Relaxed structures from a DFT study of a free-standing 0.69 nm thick (112) film of Al3Ti (I4/mmm); D022 structure, 3 atomic layers

They can include metastable forms, forms that only their symmetry keeps from distorting, and reference structures, such as a clean host or a free molecule. Many lattices were held, and may come from another functional.

A film (9 Al and 3 Ti atoms), relaxed in PBEsol:
12
Lattice="5.0601 0 0 0 5.4055 0 0 0 19.6" pbc="T T F"
Al 2.052 2.703 7.422
Al 4.664 1.317 7.514
Al 4.664 4.089 7.514
Ti 2.182 0 7.578
Al 3.616 0 9.8
Al 1.086 1.343 9.8
Ti 3.616 2.703 9.8
Al 1.086 4.063 9.8
Ti 5.051 0 12.022
Al 2.569 1.317 12.086
Al 2.569 4.089 12.086
Al 0.121 2.703 12.178

A film (9 Al and 3 Ti atoms), relaxed in r2SCAN:
12
Lattice="5.0601 0 0 0 5.4055 0 0 0 19.6" pbc="T T F"
Al 2.038 2.703 7.428
Al 4.669 1.314 7.52
Al 4.669 4.092 7.52
Ti 2.186 0 7.562
Al 3.616 0 9.8
Al 1.086 1.339 9.8
Ti 3.616 2.703 9.8
Al 1.086 4.066 9.8
Ti 5.047 0 12.038
Al 2.564 1.314 12.08
Al 2.564 4.092 12.08
Al 0.134 2.703 12.172

A film (9 Al and 3 Ti atoms, net moment 3 μB), relaxed in r2SCAN:
12
Lattice="5.0601 0 0 0 5.4055 0 0 0 19.6" pbc="T T F"
Al 2.007 2.703 7.446
Ti 2.173 0 7.546
Al 4.652 1.317 7.529
Al 4.652 4.089 7.529
Al 3.616 0 9.8
Al 1.086 1.344 9.8
Ti 3.616 2.703 9.8
Al 1.086 4.062 9.8
Ti 0 0 12.054
Al 2.581 1.317 12.071
Al 2.581 4.089 12.071
Al 0.166 2.703 12.154
